Relaxed surfaces of MgZn2F6 (P42/mnm)

Miller indices refer to the conventional cell with roughly a = 4.7 Å, c = 9.3 Å. A slab's termination, or an adsorbate's site, needn't be the most stable one. Unless it was free, the lattice is the bulk crystal's, which may come from another functional.

A (110) slab (36 F, 6 Mg and 12 Zn atoms), relaxed in r2SCAN:
54
Lattice="6.6156 0 0 0 9.2988 0 0 0 23.5869" pbc="T T F"
F 0 0 7.178
F 0 3.125 7.23
F 0 6.174 7.23
Zn 0 1.551 8.329
Zn 0 7.748 8.329
F 2.087 1.53 8.35
F 4.529 1.53 8.35
Mg 0 4.649 8.384
F 2.056 4.649 8.351
F 4.559 4.649 8.351
F 2.087 7.769 8.35
F 4.529 7.769 8.35
Zn 3.308 3.098 8.546
Zn 3.308 6.2 8.546
Mg 3.308 0 8.559
F 0 0 9.787
F 0 3.138 9.786
F 0 6.161 9.786
F 3.308 0 10.473
F 3.308 3.135 10.51
F 3.308 6.164 10.51
Mg 0 0 11.793
F 1.312 1.515 11.793
Zn 3.308 1.549 11.793
F 5.303 1.515 11.793
Zn 0 3.105 11.793
F 1.347 4.649 11.793
Mg 3.308 4.649 11.793
F 5.269 4.649 11.793
Zn 0 6.194 11.793
Zn 3.308 7.75 11.793
F 1.312 7.784 11.793
F 5.303 7.784 11.793
F 3.308 0 13.114
F 3.308 3.135 13.077
F 3.308 6.164 13.077
F 0 0 13.8
F 0 3.138 13.801
F 0 6.161 13.801
Mg 3.308 0 15.028
Zn 3.308 3.098 15.041
Zn 3.308 6.2 15.041
F 2.087 1.53 15.237
F 4.529 1.53 15.237
Mg 0 4.649 15.203
F 2.056 4.649 15.236
F 4.559 4.649 15.236
F 2.087 7.769 15.237
F 4.529 7.769 15.237
Zn 0 1.551 15.258
Zn 0 7.748 15.258
F 0 0 16.409
F 0 3.125 16.357
F 0 6.174 16.357

A (110) slab with CO added as an adsorbate (1 C, 36 F, 6 Mg, 1 O and 12 Zn atoms), relaxed in r2SCAN with the first 33 atoms held:
56
Lattice="6.6156 0 0 0 9.2988 0 0 0 23.5869" pbc="T T F"
F 0 0 5.928
F 0 3.125 5.98
F 0 6.174 5.98
F 2.087 1.53 7.1
F 4.529 1.53 7.1
Zn 0 1.551 7.079
Mg 0 4.649 7.134
F 2.056 4.649 7.101
F 4.559 4.649 7.101
Zn 0 7.748 7.079
F 2.087 7.769 7.1
F 4.529 7.769 7.1
Mg 3.308 0 7.309
Zn 3.308 3.098 7.296
Zn 3.308 6.2 7.296
F 0 0 8.537
F 0 3.138 8.536
F 0 6.161 8.536
F 3.308 0 9.223
F 3.308 3.135 9.26
F 3.308 6.164 9.26
Mg 0 0 10.543
F 1.312 1.515 10.543
Zn 3.308 1.549 10.543
F 5.303 1.515 10.543
Zn 0 3.105 10.543
F 1.347 4.649 10.543
Mg 3.308 4.649 10.543
F 5.269 4.649 10.543
Zn 0 6.194 10.543
Zn 3.308 7.75 10.543
F 1.312 7.784 10.543
F 5.303 7.784 10.543
F 3.323 6.174 11.808
F 3.327 9.29 11.843
F 3.313 3.132 11.872
F 6.589 6.183 12.55
F 6.593 9.284 12.546
F 6.591 3.138 12.551
Mg 3.321 9.291 13.742
Zn 3.326 6.214 13.761
F 2.059 1.465 13.89
Zn 3.273 3.102 13.881
F 2.029 4.723 13.891
Mg 6.614 4.666 13.927
F 4.539 1.503 13.995
Zn 6.611 1.546 13.972
F 4.575 4.676 13.985
Zn 0.007 7.752 14.016
F 2.09 7.775 13.971
F 4.537 7.774 14.007
F 0.097 3.13 15.1
F 0.011 6.174 15.119
F 0.014 0.013 15.168
C 2.992 3.108 16.088
O 2.794 3.094 17.189

A (110) slab with CO added as an adsorbate (1 C, 36 F, 6 Mg, 1 O and 12 Zn atoms), relaxed in r2SCAN with the first 33 atoms held:
56
Lattice="6.6156 0 0 0 9.2988 0 0 0 23.5869" pbc="T T F"
F 0 0 5.928
F 0 3.125 5.98
F 0 6.174 5.98
F 2.087 1.53 7.1
F 4.529 1.53 7.1
Zn 0 1.551 7.079
Mg 0 4.649 7.134
F 2.056 4.649 7.101
F 4.559 4.649 7.101
Zn 0 7.748 7.079
F 2.087 7.769 7.1
F 4.529 7.769 7.1
Mg 3.308 0 7.309
Zn 3.308 3.098 7.296
Zn 3.308 6.2 7.296
F 0 0 8.537
F 0 3.138 8.536
F 0 6.161 8.536
F 3.308 0 9.223
F 3.308 3.135 9.26
F 3.308 6.164 9.26
Mg 0 0 10.543
F 1.312 1.515 10.543
Zn 3.308 1.549 10.543
F 5.303 1.515 10.543
Zn 0 3.105 10.543
F 1.347 4.649 10.543
Mg 3.308 4.649 10.543
F 5.269 4.649 10.543
Zn 0 6.194 10.543
Zn 3.308 7.75 10.543
F 1.312 7.784 10.543
F 5.303 7.784 10.543
F 3.297 3.142 11.816
F 3.297 6.156 11.815
F 3.299 0 11.886
F 0.019 0 12.549
F 0.015 3.148 12.552
F 0.015 6.15 12.552
Mg 3.329 0 13.841
Zn 3.296 3.104 13.769
Zn 3.296 6.194 13.769
F 4.546 1.568 13.908
F 4.546 7.73 13.907
F 2.081 1.543 13.992
Zn 0.004 1.555 13.983
F 2.048 4.649 14.003
F 4.555 4.649 13.983
Mg 6.607 4.649 13.961
Zn 0.004 7.743 13.983
F 2.081 7.755 13.992
F 6.605 3.118 15.115
F 6.605 6.181 15.114
F 6.547 0 15.156
C 3.592 0.001 16.242
O 3.775 9.297 17.347

A (110) slab with CO added as an adsorbate (1 C, 36 F, 6 Mg, 1 O and 12 Zn atoms), relaxed in r2SCAN with the first 33 atoms held:
56
Lattice="6.6156 0 0 0 9.2988 0 0 0 23.5869" pbc="T T F"
F 0 0 5.928
F 0 3.125 5.98
F 0 6.174 5.98
F 2.087 1.53 7.1
F 4.529 1.53 7.1
Zn 0 1.551 7.079
Mg 0 4.649 7.134
F 2.056 4.649 7.101
F 4.559 4.649 7.101
Zn 0 7.748 7.079
F 2.087 7.769 7.1
F 4.529 7.769 7.1
Mg 3.308 0 7.309
Zn 3.308 3.098 7.296
Zn 3.308 6.2 7.296
F 0 0 8.537
F 0 3.138 8.536
F 0 6.161 8.536
F 3.308 0 9.223
F 3.308 3.135 9.26
F 3.308 6.164 9.26
Mg 0 0 10.543
F 1.312 1.515 10.543
Zn 3.308 1.549 10.543
F 5.303 1.515 10.543
Zn 0 3.105 10.543
F 1.347 4.649 10.543
Mg 3.308 4.649 10.543
F 5.269 4.649 10.543
Zn 0 6.194 10.543
Zn 3.308 7.75 10.543
F 1.312 7.784 10.543
F 5.303 7.784 10.543
F 3.312 3.14 11.819
F 3.312 6.159 11.819
F 3.312 0 11.88
F 6.604 0 12.549
F 6.607 3.145 12.552
F 6.607 6.153 12.552
Mg 3.299 0 13.821
Zn 3.31 3.102 13.775
Zn 3.31 6.197 13.775
F 2.074 1.551 13.935
F 2.074 7.748 13.935
F 4.532 1.542 13.98
Zn 6.612 1.553 13.99
Mg 0.001 4.649 13.959
F 2.056 4.649 13.986
F 4.561 4.65 13.997
Zn 6.612 7.746 13.989
F 4.532 7.757 13.98
F 0.005 3.119 15.113
F 0.006 6.18 15.113
F 0.027 0 15.157
O 3.158 0 16.121
C 2.918 9.298 17.226
